Relaxed surfaces of ZrTi3N3 (Cm)

Miller indices refer to the conventional cell with roughly a = 10.3 Å, b = 3.1 Å, c = 5.2 Å, beta = 103.6°. A slab's termination, or an adsorbate's site, needn't be the most stable one. Unless it was free, the lattice is the bulk crystal's, which may come from another functional.

A (31-1) slab (15 N, 15 Ti and 5 Zr atoms), relaxed in r2SCAN with the first 7 atoms held:
35
Lattice="6.077 0 0 2.6727 6.0422 0 0 0 24.0824" pbc="T T F"
Ti 2.884 3.188 11.915
Ti 3.182 0.093 12.047
N 4.4 4.641 12.016
N 7.457 4.666 12.013
N 1.63 1.57 12.111
Zr 5.967 3.031 12.052
Ti 0.227 0.003 12.167
N 1.46 1.664 7.538
Ti 5.995 0.257 7.646
N 4.529 1.723 7.56
N 7.471 4.653 7.593
Zr 3.084 0.105 7.667
Ti 6.079 3.066 7.791
Ti 2.873 3.152 7.79
Ti 4.48 1.683 9.715
N 2.953 3.172 9.812
N 5.981 3.167 9.812
N 3.187 0.076 9.874
Zr 1.451 1.529 9.868
Ti 4.473 4.572 9.933
Ti 7.432 4.704 9.861
Ti 7.395 4.68 14.134
N 3.2 0.098 14.204
Ti 1.63 1.581 14.225
N 0.15 0.086 14.265
N 6.139 3.052 14.297
Zr 4.372 4.483 14.254
Ti 4.716 1.496 14.381
Ti 3.12 0.131 16.255
Ti 6.083 3.042 16.31
Zr 0.19 0.012 16.448
N 1.666 1.635 16.477
N 4.672 1.551 16.539
Ti 3.229 2.927 16.503
N 4.563 4.53 16.584

A (201) slab (12 N, 12 Ti and 4 Zr atoms), relaxed in r2SCAN with the first 12 atoms held:
28
Lattice="3.0897 0 0 1.5448 8.1693 0 0 0 26.9659" pbc="T T F"
N 1.545 1.166 11.125
Ti 1.545 7.849 11.49
N 3.09 6.416 11.883
Zr 1.545 4.777 12.186
N 3.09 3.228 12.699
Ti 1.545 1.909 13.043
Ti 3.09 6.675 13.923
N 1.545 5.297 14.336
Ti 3.09 3.811 14.701
N 1.545 2.378 15.094
Zr 3.09 0.739 15.397
N 3.09 7.359 15.91
Ti 1.545 6.397 7.673
N 3.09 5.123 7.918
Ti 1.545 3.787 8.625
N 3.09 2.319 8.659
Zr 1.545 0.78 8.929
N 1.545 7.319 9.452
Ti 3.09 5.984 9.881
Ti 3.09 2.54 10.772
Ti 1.545 6.015 16.235
Ti 1.545 2.679 17.11
N 3.09 1.274 17.545
Ti 3.09 7.832 17.914
N 1.545 6.528 18.356
Zr 3.09 4.892 18.566
N 1.545 3.371 19.208
Ti 3.09 2.075 19.32

A (101) slab (15 N, 15 Ti and 5 Zr atoms), relaxed in r2SCAN with the first 7 atoms held:
35
Lattice="3.0897 0 0 0 12.6225 0 0 0 23.4476" pbc="T T F"
Zr 0 3.189 11.657
Ti 0 9.305 11.742
Ti 0 0.198 11.756
N 1.545 1.561 11.759
N 1.545 4.852 11.781
Ti 0 6.337 11.766
N 1.545 7.867 11.791
N 1.545 11.027 7.497
Zr 0 0.094 7.586
N 1.545 1.695 7.581
N 1.545 4.645 7.583
Ti 0 5.945 7.668
Ti 0 9.726 7.674
Ti 0 3.113 7.913
Zr 1.545 7.918 9.602
Ti 1.545 1.398 9.718
Ti 1.545 4.904 9.713
N 0 6.286 9.669
N 0 9.585 9.669
Ti 1.545 11.063 9.731
N 0 12.589 9.706
Zr 1.545 11.103 13.698
Ti 1.545 1.614 13.795
Ti 1.545 4.619 13.823
Ti 1.545 8.075 13.811
N 0 9.456 13.813
N 0 0.132 13.884
N 0 3.157 13.888
Ti 0 3.42 15.848
Zr 0 6.406 15.788
Ti 0 9.46 15.8
Ti 0 12.439 15.848
N 1.545 4.722 16.024
N 1.545 8.061 16
N 1.545 11.13 15.99

A (001) slab (9 N, 9 Ti and 3 Zr atoms), relaxed in r2SCAN with the first 7 atoms held:
21
Lattice="3.0897 0 0 1.5448 5.1593 0 0 0 28.8259" pbc="T T F"
Ti 1.545 2.769 12.585
N 3.09 4.015 13.137
Zr 3.09 0.387 13.699
N 1.545 1.859 14.482
Ti 3.09 3.224 15.067
N 1.545 4.615 15.706
Ti 1.545 0.791 16.241
Ti 1.545 1.496 7.642
N 3.09 2.731 8.008
Zr 1.545 4.222 8.609
N 1.545 0.597 9.389
Ti 3.09 1.929 10.072
N 1.545 3.356 10.616
Ti 3.09 4.699 11.15
Ti 1.545 4.024 17.679
N 1.545 0.124 18.23
Zr 3.09 1.681 18.727
N 1.545 3.112 19.59
Ti 3.09 4.542 20.15
N 3.09 0.746 20.836
Ti 1.545 2.028 21.217
